Relaxed point defects in Ag2CdSiS4 (I-4)

Each is one defect in a periodic cell, named by the atoms that it adds and removes. Nearby atoms may have rearranged, and its site needn't be the most stable one. Unless it was free, the lattice is the bulk crystal's, which may come from another functional.

One S vacancy (Ag12Cd6S23Si6, charge +2), relaxed in r2SCAN:
47
Lattice="2.8778 -8.6333 -5.3919 2.8778 8.6333 -5.3919 8.6333 -2.8778 5.3919" pbc="T T T"
Ag 5.705 -2.934 -8.068
Si 8.618 -0.056 -8.099
S 7.521 -1.454 -6.901
S 4.12 1.224 -6.929
S 4.116 -4.484 -6.805
Cd 5.498 -0.549 -5.859
Ag 8.754 -3.199 -5.444
Cd 11.58 -0.041 -5.359
Ag 2.9 8.601 -5.387
Ag 2.927 -2.766 -5.327
Cd 5.581 -5.783 -5.211
S 10.279 -1.762 -4.025
S 4.444 4.067 -3.995
S 12.792 -4.167 -3.898
S 6.978 -4.093 -3.907
S 4.394 -7.441 -3.768
S 4.501 -1.489 -3.801
Ag 2.839 -5.651 -2.668
Si 11.503 -2.928 -2.737
Si 5.775 -2.811 -2.696
Ag 2.78 0.069 -2.658
Ag 8.538 -5.728 -2.562
Ag 9.054 -0.346 -2.38
Si 5.366 3.32 -2.311
S 7.181 4.073 -1.716
S 10.317 -9.896 -1.463
S 7.02 -7.525 -1.47
S 4.536 -4.077 -1.491
S 10.255 -4.128 -1.485
S 1.227 -1.636 -1.499
S 7.027 -1.54 -1.505
S 10.193 1.681 -1.529
S 4.479 1.714 -1.385
Ag 6.273 -5.475 -0.427
Ag 11.354 -0.078 -0.165
Cd 2.867 -2.849 -0.025
Cd 8.639 -2.835 0.017
Ag 5.832 0.039 0.035
Cd 8.616 2.826 0.087
S 4.107 -1.198 1.39
S 9.875 -6.968 1.473
S 7.352 -4.457 1.515
S 9.886 -1.193 1.517
S 7.345 1.284 1.588
Ag 5.825 -2.643 2.542
Si 8.62 -5.739 2.668
Si 8.635 0.032 2.742

One S vacancy (Ag12Cd6S23Si6, charge -2), relaxed in r2SCAN:
47
Lattice="2.8778 -8.6333 -5.3919 2.8778 8.6333 -5.3919 8.6333 -2.8778 5.3919" pbc="T T T"
Ag 5.584 -2.899 -8.138
Ag 5.819 2.711 -7.879
S 7.376 -1.276 -7.129
S 4.072 -4.56 -6.859
S 4.288 1.029 -6.682
Cd 5.925 -5.773 -5.54
Ag 2.994 2.841 -5.501
Ag 2.848 -2.87 -5.325
Ag 8.5 -2.534 -5.209
Cd 6.569 -0.049 -4.896
Ag 7.803 2.329 -4.286
S 4.605 -7.345 -4.01
S 4.4 4.318 -3.964
S 7.012 -4.13 -3.895
S 12.766 -4.096 -3.937
S 4.588 -1.677 -3.927
S 10.409 -1.583 -3.788
Ag 8.485 -0.016 -2.966
Si 5.968 3.192 -2.919
Si 5.818 -8.653 -2.796
Ag 3.02 0.066 -2.849
Ag 8.577 -5.837 -2.683
Si 11.443 2.83 -2.743
Ag 8.592 5.682 -2.716
Si 5.708 -2.956 -2.649
Si 11.613 -2.872 -2.601
S 4.669 1.777 -1.757
S 10.221 -9.889 -1.564
S 1.187 -1.594 -1.624
S 6.904 -7.364 -1.483
S 10.266 -4.152 -1.503
S 6.983 -1.686 -1.465
S 10.192 1.593 -1.513
S 4.586 -4.247 -1.377
S 6.864 4.413 -1.305
Ag 5.767 0.174 -0.175
Cd 8.594 -8.586 -0.055
Cd 2.867 -2.842 -0.123
Cd 8.571 2.997 -0.105
Cd 8.547 -2.994 0.024
Ag 0.028 0.047 -0.024
S 4.222 -1.199 1.339
S 7.229 -4.723 1.376
S 9.853 -1.263 1.419
S 7.418 1.28 1.442
S 9.896 -7.076 1.556
Si 8.622 -0.018 2.642

One S vacancy (Ag12Cd6S23Si6, charge +1, atomic moments summing to 0.6 μB), loosely relaxed in r2SCAN:
47
Lattice="2.8778 -8.6333 -5.3919 2.8778 8.6333 -5.3919 8.6333 -2.8778 5.3919" pbc="T T T"
Ag 5.809 -3.005 -8.077
Si 8.621 -0.017 -8.097
S 7.557 -1.386 -6.851
S 4.089 1.224 -6.939
S 4.109 -4.507 -6.799
Cd 5.459 -0.57 -5.884
Ag 8.77 -3.321 -5.551
Cd 11.547 -0.064 -5.369
Cd 5.713 5.8 -5.366
Ag 2.887 8.559 -5.381
Cd 5.639 -5.856 -5.26
Ag 2.931 -2.794 -5.331
S 10.259 -1.826 -4.062
S 4.497 4.045 -4.048
S 12.811 -4.221 -3.855
S 6.961 -4.092 -3.903
S 4.373 -7.422 -3.763
S 4.491 -1.503 -3.804
Si 11.506 -2.949 -2.749
Si 5.773 -2.812 -2.69
Ag 8.564 -5.699 -2.615
Ag 2.845 -5.634 -2.642
Ag 2.827 0.143 -2.614
Ag 9.098 -0.372 -2.384
Si 5.148 3.637 -2.048
S 7.27 3.916 -1.868
S 10.303 -9.912 -1.468
S 7.045 -7.477 -1.49
S 10.259 -4.131 -1.475
S 4.526 -4.047 -1.465
S 1.253 -1.623 -1.535
S 7.028 -1.528 -1.508
S 10.226 1.67 -1.529
S 4.483 1.705 -1.414
Ag 6.27 -5.449 -0.419
Ag 11.384 -0.05 -0.096
Cd 8.623 -2.836 0.011
Ag 5.818 0.096 0.005
Cd 8.586 2.862 0.036
S 4.109 -1.159 1.396
S 9.867 -6.993 1.459
S 7.366 -4.45 1.524
S 9.861 -1.203 1.512
S 7.361 1.288 1.574
Si 8.633 -5.742 2.66
Ag 5.72 -2.681 2.662
Si 8.625 0.028 2.742

One S vacancy (Ag12Cd6S23Si6, charge -1, atomic moments summing to 0.6 μB), relaxed in r2SCAN:
47
Lattice="2.8778 -8.6333 -5.3919 2.8778 8.6333 -5.3919 8.6333 -2.8778 5.3919" pbc="T T T"
Ag 5.691 -2.904 -8.127
Ag 5.8 2.76 -7.924
S 7.362 -1.249 -7.013
S 4.106 -4.548 -6.878
S 4.271 1.071 -6.72
Cd 5.894 -5.781 -5.51
Ag 2.957 2.841 -5.493
Ag 2.89 -8.592 -5.4
Ag 2.882 -2.839 -5.347
Ag 8.557 -2.625 -5.26
Cd 6.434 0.066 -4.939
Ag 7.846 2.358 -4.311
S 4.578 -7.355 -3.976
S 4.631 -1.629 -3.965
S 4.488 4.247 -3.993
S 7.029 -4.141 -3.896
S 12.778 -4.118 -3.914
S 10.388 -1.592 -3.839
Ag 2.962 0.025 -2.871
Ag 8.486 -0.015 -2.947
Si 5.916 3.069 -2.866
Si 11.442 2.829 -2.76
Si 5.791 -8.623 -2.733
Si 5.734 -2.929 -2.68
Ag 8.561 -5.852 -2.625
Si 11.597 -2.874 -2.617
S 4.645 1.701 -1.722
S 10.234 -9.889 -1.556
S 1.161 -1.59 -1.618
S 10.259 -4.142 -1.505
S 7.002 -1.641 -1.504
S 10.187 1.577 -1.542
S 6.858 -7.336 -1.398
S 4.581 -4.194 -1.415
S 6.927 4.314 -1.4
Cd 8.626 -8.576 -0.064
Cd 2.876 -2.799 -0.14
Ag 5.763 0.119 -0.106
Cd 8.603 2.951 -0.06
Cd 8.545 -2.973 0.004
S 7.222 -4.721 1.354
S 9.847 -1.261 1.415
S 4.176 -1.192 1.409
S 9.911 -7.044 1.526
S 7.396 1.281 1.471
Ag 5.752 -2.923 2.639
Si 8.629 -0.012 2.65

One Ag vacancy (Ag11Cd6S24Si6, charge -1), relaxed in r2SCAN:
47
Lattice="2.8778 -8.6333 -5.3919 2.8778 8.6333 -5.3919 8.6333 -2.8778 5.3919" pbc="T T T"
Ag 5.785 0.041 -10.701
Ag 5.762 -2.893 -8.096
S 4.135 1.283 -6.975
S 4.123 -4.499 -6.86
S 7.4 -1.27 -6.908
Cd 5.745 0.055 -5.49
Ag 8.64 -2.868 -5.402
Cd 5.721 -5.774 -5.324
Ag 2.852 -2.875 -5.326
S 7.029 -4.109 -3.904
S 12.744 -4.142 -3.889
S 10.267 -1.656 -3.908
S 4.561 -1.597 -3.934
S 7.007 1.644 -3.929
S 4.517 4.127 -3.937
S 4.499 -7.361 -3.806
Si 5.766 -8.649 -2.729
Ag 8.589 -5.796 -2.673
Si 5.765 -2.869 -2.696
Si 11.509 -2.885 -2.668
Ag 2.887 -0.031 -2.696
Ag 8.666 0.02 -2.717
Si 5.749 2.875 -2.722
S 4.494 -4.151 -1.617
S 10.276 -9.876 -1.463
S 7.016 -7.445 -1.46
S 10.241 -4.161 -1.5
S 1.211 -1.595 -1.473
S 7.029 -1.596 -1.515
S 4.49 1.65 -1.501
S 10.256 1.653 -1.496
S 6.993 4.116 -1.503
Ag 5.739 -5.71 -0.073
Cd 2.914 -2.913 -0.102
Ag 11.533 -0.029 -0.051
Cd 8.637 -2.868 -0.006
Ag 5.736 0.004 -0.013
Cd 8.621 2.876 0.003
Cd 8.698 -8.594 0.093
S 7.367 -4.498 1.485
S 4.139 -1.288 1.475
S 9.894 -1.236 1.501
S 7.385 1.229 1.5
S 9.935 -7.012 1.606
Si 8.642 -5.747 2.674
Ag 5.769 -2.868 2.702
Si 8.641 -0.002 2.716

One Cd vacancy (Ag12Cd5S24Si6, charge -2), relaxed in r2SCAN:
47
Lattice="2.8778 -8.6333 -5.3919 2.8778 8.6333 -5.3919 8.6333 -2.8778 5.3919" pbc="T T T"
Ag 5.757 0.005 -10.756
Si 8.605 -0.03 -8.069
Ag 5.851 -2.732 -7.981
Ag 5.697 2.731 -7.962
S 4.104 -4.457 -6.897
S 7.287 -1.012 -6.801
S 4.199 1.061 -6.786
Ag 8.481 -2.747 -5.485
Ag 2.993 2.793 -5.465
Cd 5.765 -5.697 -5.413
Cd 11.48 0.007 -5.366
Cd 5.762 5.72 -5.401
Ag 2.955 -2.757 -5.29
Ag 8.554 2.763 -5.309
S 4.714 -1.561 -4.002
S 6.818 1.56 -3.988
S 4.555 -7.372 -3.943
S 7.026 -4.127 -3.881
S 12.725 -4.115 -3.916
S 10.22 -1.637 -3.899
S 4.472 4.159 -3.868
Ag 3.031 -0.11 -2.804
Ag 8.495 0.057 -2.821
Ag 8.651 -5.764 -2.7
Si 5.709 -2.871 -2.728
Si 11.528 -2.825 -2.666
Si 5.784 2.861 -2.744
Si 11.521 2.855 -2.694
Ag 8.622 5.728 -2.691
S 10.264 -9.866 -1.496
S 7.025 -7.375 -1.519
S 4.514 -4.178 -1.501
S 10.26 -4.142 -1.512
S 6.994 -1.674 -1.464
S 1.254 -1.621 -1.509
S 10.273 1.595 -1.503
S 4.493 1.665 -1.5
S 6.949 4.157 -1.465
Cd 8.659 -2.884 0.002
Ag 5.74 0.016 -0.048
Cd 8.636 2.9 -0.043
S 9.918 -7.007 1.505
S 7.387 -4.546 1.481
S 9.922 -1.257 1.517
S 4.133 -1.249 1.481
S 7.411 1.224 1.456
Si 8.659 0.001 2.689

One Cd vacancy (Ag12Cd5S24Si6, charge -1, atomic moments summing to 0.8 μB), relaxed in r2SCAN:
47
Lattice="2.8778 -8.6333 -5.3919 2.8778 8.6333 -5.3919 8.6333 -2.8778 5.3919" pbc="T T T"
Si 8.607 -0.034 -8.093
Ag 5.822 -2.763 -8.007
Ag 5.696 2.766 -7.965
S 4.109 -4.457 -6.894
S 7.286 -1.06 -6.846
S 4.195 1.087 -6.797
Ag 8.497 -2.743 -5.498
Ag 2.989 2.808 -5.472
Cd 5.763 -5.697 -5.393
Cd 11.482 -0.002 -5.368
Cd 5.768 5.726 -5.4
Ag 2.889 8.628 -5.383
Ag 2.949 -2.768 -5.302
Ag 8.55 2.76 -5.326
S 4.694 -1.57 -3.986
S 6.826 1.573 -3.973
S 4.535 -7.369 -3.934
S 7.04 -4.119 -3.872
S 12.737 -4.107 -3.906
S 10.214 -1.643 -3.891
S 4.48 4.158 -3.865
Ag 3.017 -0.097 -2.803
Ag 8.501 0.058 -2.833
Ag 8.647 -5.769 -2.686
Si 5.721 -2.866 -2.719
Si 11.526 -2.828 -2.66
Si 5.782 2.869 -2.722
Si 11.519 2.852 -2.699
Ag 8.628 5.728 -2.692
S 10.266 -9.874 -1.493
S 7.008 -7.386 -1.519
S 4.525 -4.175 -1.498
S 10.26 -4.14 -1.505
S 7.009 -1.657 -1.472
S 1.259 -1.629 -1.518
S 10.262 1.589 -1.509
S 4.488 1.663 -1.498
S 6.961 4.161 -1.456
Ag 5.748 0.021 -0.06
Cd 8.658 -2.879 0.018
Cd 8.639 2.892 -0.02
S 9.914 -7.015 1.503
S 7.382 -4.551 1.479
S 4.146 -1.245 1.474
S 9.926 -1.245 1.52
S 7.398 1.227 1.477
Si 8.655 -0.001 2.699

One Si vacancy (Ag12Cd6S24Si5, charge -4), relaxed in r2SCAN:
47
Lattice="2.8778 -8.6333 -5.3919 2.8778 8.6333 -5.3919 8.6333 -2.8778 5.3919" pbc="T T T"
Ag 5.78 -2.971 -8.502
Si 8.635 -0.034 -8.085
Ag 5.698 2.853 -7.868
S 4.113 -4.487 -6.895
S 7.403 -1.283 -6.91
S 4.079 1.209 -6.701
Cd 5.787 -5.932 -5.494
Ag 8.697 -2.996 -5.431
Ag 2.881 -2.88 -5.39
Cd 11.465 0.016 -5.407
Ag 8.518 2.706 -5.352
Ag 2.91 8.607 -5.367
Cd 5.966 0.04 -5.263
Ag 2.897 3.177 -5.318
Cd 5.623 5.719 -5.282
S 6.942 -4.151 -3.936
S 4.518 -1.666 -3.916
S 10.335 -1.68 -3.881
S 4.578 4.107 -3.852
S 4.456 -7.364 -3.803
S 12.778 -4.117 -3.826
S 7.025 1.602 -3.788
Ag 8.619 -0.07 -3.162
Ag 8.684 -5.714 -2.877
Si 5.729 -2.912 -2.692
Si 11.562 -2.872 -2.604
Ag 2.97 -0.026 -2.316
Ag 8.661 5.784 -2.262
S 7.045 -7.355 -1.566
S 1.224 -1.618 -1.565
S 10.228 1.636 -1.596
S 4.484 1.684 -1.585
S 7.038 4.167 -1.561
S 10.318 -9.823 -1.476
S 10.235 -4.117 -1.474
S 6.963 -1.641 -1.504
S 4.499 -4.109 -1.434
Ag 5.575 0.104 -0.094
Cd 8.582 3.02 -0.137
Cd 8.591 -2.81 0.019
S 7.388 -4.539 1.407
S 7.412 1.247 1.4
S 9.904 -7.039 1.503
S 4.138 -1.238 1.508
S 9.89 -1.202 1.466
Si 8.602 -5.758 2.642
Si 8.656 0.054 2.644

One Si vacancy (Ag12Cd6S24Si5, charge -3, atomic moments summing to 0.7 μB), relaxed in r2SCAN:
47
Lattice="2.8778 -8.6333 -5.3919 2.8778 8.6333 -5.3919 8.6333 -2.8778 5.3919" pbc="T T T"
Ag 5.826 -2.959 -8.396
Si 8.622 -0.026 -8.099
Ag 5.725 2.869 -7.877
S 4.117 -4.488 -6.907
S 7.384 -1.267 -6.901
S 4.05 1.251 -6.724
Cd 5.784 -5.907 -5.501
Ag 8.7 -2.954 -5.448
Ag 8.561 2.658 -5.357
Ag 2.894 8.617 -5.38
Cd 5.889 0.074 -5.286
Ag 2.899 3.24 -5.295
Cd 5.643 5.639 -5.287
S 6.947 -4.135 -3.961
S 4.503 -1.651 -3.908
S 10.31 -1.656 -3.885
S 4.455 -7.36 -3.822
S 12.792 -4.111 -3.813
S 6.994 1.645 -3.814
S 4.584 4.064 -3.785
Ag 8.616 0.01 -3.071
Ag 8.676 -5.713 -2.888
Si 5.741 -2.898 -2.711
Si 11.548 -2.861 -2.622
Ag 2.909 -0.023 -2.362
Ag 8.642 5.765 -2.324
S 7.056 -7.374 -1.581
S 10.209 1.631 -1.59
S 10.313 -9.84 -1.498
S 10.231 -4.119 -1.494
S 1.222 -1.66 -1.518
S 7.005 -1.62 -1.543
S 4.483 1.607 -1.541
S 7.032 4.16 -1.539
S 4.55 -4.115 -1.426
Ag 5.617 0.014 -0.085
Cd 8.582 3.032 -0.097
Cd 8.614 -8.627 -0.021
Ag 11.512 -5.75 -0.015
Cd 8.608 -2.816 0.013
S 7.384 -4.53 1.422
S 7.413 1.231 1.395
S 9.905 -7.033 1.502
S 4.112 -1.261 1.495
S 9.912 -1.211 1.464
Si 8.604 -5.763 2.645
Si 8.66 0.04 2.637

One interstitial S atom (Ag12Cd6S25Si6, charge -2), loosely relaxed in r2SCAN:
49
Lattice="2.8778 -8.6333 -5.3919 2.8778 8.6333 -5.3919 8.6333 -2.8778 5.3919" pbc="T T T"
Ag 5.57 -3.1 -8.088
Si 8.696 0.044 -7.959
S 7.166 -1.458 -7.129
S 4.223 1.19 -6.888
S 4.275 -4.761 -6.747
S 9.127 0.509 -5.865
Ag 8.684 -2.645 -5.484
Ag 3.119 -3.022 -5.395
Ag 14.31 -2.837 -5.4
Cd 5.941 -0.071 -5.435
Cd 5.688 5.582 -5.331
Cd 5.971 -5.923 -5.048
S 7.024 -3.863 -3.951
S 10.487 -1.679 -3.98
S 12.784 -4.221 -3.918
S 4.491 -1.545 -3.873
S 6.982 1.713 -3.908
S 4.397 3.976 -3.894
S 4.398 -7.462 -3.803
S 7.584 -7.226 -3.121
Ag 8.674 -0.128 -2.986
Ag 2.824 -5.716 -2.759
Si 11.591 -2.898 -2.729
Si 5.755 -2.769 -2.693
Si 5.692 2.796 -2.666
Ag 8.62 5.706 -2.608
Ag 2.904 -0.101 -2.532
Ag 8.556 -5.22 -2.249
S 10.274 1.565 -1.644
S 10.279 -9.829 -1.547
S 4.558 -4.111 -1.515
S 7.001 -1.517 -1.475
S 1.214 -1.719 -1.433
S 4.527 1.539 -1.419
S 6.906 4.086 -1.442
S 10.463 -4.087 -1.314
Cd 8.731 -7.946 -0.762
Ag 6.157 -5.66 -0.333
Ag 11.472 -0.085 -0.135
Cd 8.705 2.891 -0.145
Cd 8.639 -2.797 -0.032
Ag 5.717 -0.137 0.246
S 7.756 1.115 1.345
S 9.888 -6.993 1.374
S 7.413 -4.461 1.494
S 10.061 -1.417 1.534
S 3.998 -1.485 1.595
Si 8.665 -5.782 2.629
Si 8.822 -0.095 2.656

One interstitial S atom (Ag12Cd6S25Si6, charge -1, atomic moments summing to 0.8 μB), loosely relaxed in r2SCAN:
49
Lattice="2.8778 -8.6333 -5.3919 2.8778 8.6333 -5.3919 8.6333 -2.8778 5.3919" pbc="T T T"
Ag 5.575 -3.076 -8.116
Si 8.684 -0.012 -7.999
S 7.202 -1.476 -7.109
S 4.209 1.198 -6.884
S 4.25 -4.723 -6.759
S 9.137 0.581 -5.949
Ag 3.098 -2.986 -5.388
Ag 14.318 -2.843 -5.404
Ag 8.644 -2.651 -5.407
Cd 5.936 -0.045 -5.448
Cd 5.645 5.562 -5.374
Cd 5.927 -5.89 -5.11
S 10.475 -1.646 -3.986
S 12.778 -4.195 -3.915
S 7.023 -3.907 -3.882
S 4.514 -1.539 -3.886
S 7.013 1.707 -3.897
S 4.411 3.973 -3.874
S 4.428 -7.472 -3.821
S 7.645 -7.325 -3.142
Ag 8.645 -0.157 -3.005
Ag 2.822 -5.752 -2.766
Si 11.575 -2.883 -2.727
Si 5.736 -2.761 -2.665
Si 5.717 2.8 -2.651
Ag 8.622 5.657 -2.622
Ag 2.921 -0.093 -2.544
Ag 8.565 -5.274 -2.28
S 10.274 1.56 -1.657
S 10.289 -9.866 -1.581
S 4.522 -4.113 -1.53
S 1.213 -1.702 -1.455
S 6.951 -1.49 -1.415
S 4.546 1.534 -1.402
S 6.9 4.105 -1.42
S 10.434 -4.076 -1.329
Cd 8.758 -8.074 -0.654
Ag 6.094 -5.622 -0.308
Cd 8.741 2.922 -0.178
Ag 11.479 -0.052 -0.129
Cd 8.647 -2.772 -0.021
Ag 5.729 -0.073 0.363
S 7.777 1.152 1.344
S 9.907 -6.997 1.382
S 7.426 -4.465 1.472
S 10.08 -1.398 1.533
S 4.007 -1.515 1.557
Si 8.666 -5.785 2.622
Si 8.825 -0.097 2.651

One interstitial Ag atom (Ag13Cd6S24Si6, charge +1), relaxed in r2SCAN:
49
Lattice="2.8778 -8.6333 -5.3919 2.8778 8.6333 -5.3919 8.6333 -2.8778 5.3919" pbc="T T T"
Ag 5.843 -2.765 -8.144
Ag 5.771 2.924 -7.992
S 4.244 -4.347 -6.903
S 7.364 -1.148 -6.9
S 4.121 1.287 -6.884
Cd 5.704 5.626 -5.462
Cd 5.763 -5.671 -5.371
Cd 5.695 0.015 -5.373
Ag 8.586 2.799 -5.355
Ag 8.547 -2.68 -5.332
Ag 2.985 8.541 -5.339
S 4.436 -7.254 -3.896
S 7.038 -4.07 -3.874
S 12.77 -4.084 -3.924
S 4.488 -1.639 -3.894
S 10.304 -1.581 -3.939
S 4.463 4.106 -3.899
S 6.956 1.625 -3.847
Ag 8.567 4.427 -2.878
Si 5.675 -8.515 -2.729
Ag 8.655 -5.698 -2.675
Si 5.761 -2.844 -2.69
Si 11.535 -2.833 -2.722
Ag 2.849 -0.019 -2.725
Ag 8.65 -0.036 -2.726
Si 5.648 2.834 -2.668
S 10.25 1.675 -1.588
S 7.012 -7.347 -1.537
S 4.578 -4.125 -1.458
S 10.276 -4.058 -1.519
S 1.263 -1.637 -1.518
S 6.967 -1.542 -1.49
S 4.408 1.591 -1.481
S 10.511 -9.751 -1.349
S 6.786 4.096 -1.345
Ag 11.49 -5.704 -0.05
Cd 8.726 -2.657 -0.095
Ag 11.484 0.069 -0.083
Cd 8.651 -8.555 0.005
Ag 5.816 0.125 0.028
Cd 8.671 2.916 -0.011
S 7.639 -4.584 1.228
S 3.888 -1.097 1.275
S 9.997 -7.03 1.496
S 9.954 -1.16 1.508
S 7.444 1.31 1.53
Ag 5.854 -1.44 2.522
Si 8.723 -5.782 2.637
Si 8.773 0.13 2.72

One interstitial Cd atom (Ag12Cd7S24Si6, charge +2), loosely relaxed in r2SCAN:
49
Lattice="2.8778 -8.6333 -5.3919 2.8778 8.6333 -5.3919 8.6333 -2.8778 5.3919" pbc="T T T"
Ag 5.801 -2.791 -8.116
Ag 5.764 2.93 -7.978
S 4.198 -4.362 -6.866
S 7.36 -1.151 -6.909
S 4.105 1.32 -6.861
Cd 5.674 5.61 -5.463
Cd 5.77 -5.665 -5.36
Ag 2.894 -2.801 -5.369
Cd 5.701 0.036 -5.384
Ag 8.608 2.771 -5.429
Ag 8.54 -2.646 -5.328
S 4.453 -7.247 -3.878
S 12.811 -4.055 -3.922
S 7.032 -4.042 -3.88
S 4.502 -1.591 -3.863
S 10.3 -1.593 -3.92
S 4.436 4.113 -3.886
S 6.967 1.653 -3.847
Ag 8.575 4.105 -2.875
Si 5.679 -8.508 -2.702
Ag 8.624 -5.639 -2.683
Si 5.754 -2.834 -2.682
Si 11.562 -2.825 -2.714
Ag 2.838 -0.004 -2.675
Ag 8.633 -0.049 -2.723
Si 5.632 2.844 -2.668
S 7.063 -7.37 -1.554
S 10.196 1.736 -1.607
S 4.57 -4.114 -1.452
S 10.327 -4.101 -1.536
S 1.25 -1.61 -1.491
S 6.973 -1.555 -1.452
S 4.414 1.599 -1.468
S 10.418 -9.741 -1.396
S 6.781 4.119 -1.347
Cd 8.85 -2.625 -0.179
Ag 11.429 0.133 -0.106
Ag 0.095 0 0.031
Ag 5.829 0.116 0.017
Cd 8.626 -8.533 0.073
Cd 8.648 2.942 0.074
S 7.655 -4.514 1.215
S 3.896 -1.087 1.265
S 9.988 -6.997 1.518
S 9.956 -1.144 1.524
S 7.399 1.304 1.546
Cd 6.014 -1.849 2.229
Si 8.723 -5.742 2.652
Si 8.76 0.145 2.712

One interstitial Cd atom (Ag12Cd7S24Si6, charge +1, atomic moments summing to 0.6 μB), relaxed in r2SCAN:
49
Lattice="2.8778 -8.6333 -5.3919 2.8778 8.6333 -5.3919 8.6333 -2.8778 5.3919" pbc="T T T"
Ag 5.842 -2.749 -8.132
Ag 5.819 2.881 -7.914
S 4.218 -4.3 -6.881
S 7.367 -1.129 -6.883
S 4.095 1.302 -6.834
Ag 8.465 2.754 -5.454
Cd 5.72 -5.655 -5.353
Cd 5.687 0.016 -5.364
Cd 5.741 5.744 -5.377
Ag 8.55 -2.665 -5.331
S 4.42 -7.251 -3.879
S 7.019 -4.058 -3.882
S 12.786 -4.046 -3.896
S 4.461 -1.62 -3.894
S 10.312 -1.578 -3.939
S 4.478 4.147 -3.887
S 6.928 1.633 -3.817
Ag 8.546 4.151 -2.952
Ag 8.69 -0.004 -2.751
Si 5.68 -8.491 -2.706
Ag 8.659 -5.666 -2.687
Si 5.752 -2.817 -2.703
Si 11.528 -2.814 -2.692
Ag 2.803 -0.046 -2.691
Si 5.622 2.858 -2.642
S 7 -1.509 -1.56
S 7.019 -7.314 -1.534
S 10.245 -4.027 -1.497
S 1.221 -1.643 -1.475
S 4.359 1.616 -1.483
S 10.248 1.663 -1.544
S 10.419 -9.671 -1.362
S 4.559 -4.047 -1.432
S 6.795 4.098 -1.331
Ag 5.824 0.157 -0.056
Cd 8.621 -8.501 0.033
Ag 11.429 -5.68 -0.018
Cd 8.663 -2.671 -0.034
Ag 0.045 0.013 -0.003
Ag 11.476 0.09 -0.014
Cd 8.687 2.947 0.037
S 7.689 -4.781 1.17
S 3.947 -1.03 1.342
S 7.425 1.325 1.525
S 10.065 -7.101 1.565
S 9.934 -1.143 1.555
Cd 6.327 -1.895 1.917
Si 8.765 -5.852 2.671
Si 8.757 0.174 2.748

One interstitial Si atom (Ag12Cd6S24Si7, charge +4), loosely relaxed in r2SCAN:
49
Lattice="2.8778 -8.6333 -5.3919 2.8778 8.6333 -5.3919 8.6333 -2.8778 5.3919" pbc="T T T"
Ag 5.726 -0.1 -10.585
Ag 5.784 -2.872 -8.147
Ag 5.792 2.783 -8.039
Si 8.6 0.174 -7.918
S 7.381 -1.212 -6.92
S 4.095 1.267 -6.902
S 4.09 -4.347 -6.791
Ag 8.589 -2.76 -5.405
Cd 5.736 0.035 -5.42
Ag 2.904 2.886 -5.368
Cd 5.754 -5.571 -5.288
Ag 8.545 2.926 -5.277
Cd 11.446 0.09 -5.212
S 4.528 4.206 -3.954
S 4.554 -7.37 -3.914
S 12.679 -4.209 -3.861
S 4.593 -1.681 -3.946
S 10.222 -1.648 -3.893
S 7.165 -4.112 -3.838
S 6.973 1.609 -3.848
Ag 8.488 5.18 -3.18
Si 5.837 -2.896 -2.726
Si 11.484 -2.877 -2.7
Ag 3.012 -0.144 -2.662
Ag 8.659 0.014 -2.699
Si 5.705 2.903 -2.743
Ag 8.73 -5.77 -2.603
Si 11.555 2.862 -2.613
S 4.322 1.807 -1.556
S 10.208 -9.847 -1.525
S 4.588 -4.171 -1.548
S 10.249 -4.109 -1.472
S 7.034 -1.587 -1.483
S 10.247 1.616 -1.475
S 6.904 4.202 -1.516
S 7.029 -7.263 -1.387
S 1.223 -1.541 -1.443
Ag 5.27 -0.168 -0.574
Cd 2.852 -2.995 -0.218
Cd 8.636 3.027 -0.185
Cd 8.75 -2.734 0.022
Ag 11.381 -5.637 0.12
S 7.578 -4.594 1.359
S 9.968 -7.024 1.638
S 10.015 -1.231 1.613
S 4.233 -1.132 1.623
S 7.28 0.979 1.551
Si 6.372 -1.008 1.845
Si 8.839 0.026 2.814

One interstitial Si atom (Ag12Cd6S24Si7, charge +2), loosely relaxed in r2SCAN:
49
Lattice="2.8778 -8.6333 -5.3919 2.8778 8.6333 -5.3919 8.6333 -2.8778 5.3919" pbc="T T T"
Ag 5.752 -1.49 -8.328
Ag 5.68 2.924 -8.091
S 4.293 -4.662 -7.044
S 4.055 1.295 -6.903
S 7.493 -1.195 -6.747
Ag 3.01 -2.944 -5.594
Ag 8.69 -2.996 -5.373
Cd 5.65 0.004 -5.358
Cd 11.503 -0.001 -5.381
Cd 5.892 -5.859 -5.292
S 12.458 -3.791 -4.219
S 4.465 -1.709 -3.95
S 6.96 1.667 -3.97
S 7.008 -4.131 -3.894
S 10.078 -1.485 -3.893
S 4.51 -7.389 -3.829
S 4.556 4.042 -3.842
Si 2.44 4.719 -3.547
Si 5.825 -8.603 -2.653
Ag 8.688 -5.735 -2.735
Si 5.72 -2.916 -2.706
Si 11.344 -2.729 -2.74
Ag 2.854 -0.14 -2.716
Ag 8.414 0.03 -2.747
Ag 8.607 5.663 -2.656
Si 5.784 2.725 -2.577
S 10.281 1.521 -1.665
S 10.266 -9.911 -1.492
S 7.081 -7.336 -1.517
S 4.485 -4.177 -1.5
S 10.295 -4.135 -1.546
S 1.218 -1.698 -1.484
S 6.942 -1.658 -1.493
S 4.475 1.475 -1.49
S 7.004 4.009 -1.43
Cd 8.566 -2.989 -0.102
Ag 0.166 0.065 -0.067
Cd 8.738 2.72 -0.058
Ag 5.807 -5.754 -0.027
Cd 2.93 -2.832 -0.048
Ag 11.392 -0.013 0.02
Ag 5.734 -0.085 0.074
S 9.952 -6.959 1.365
S 9.863 -1.39 1.445
S 7.369 -4.522 1.5
S 7.413 1.195 1.468
S 4.125 -1.307 1.57
Si 8.661 -5.797 2.607
Si 8.591 -0.14 2.61
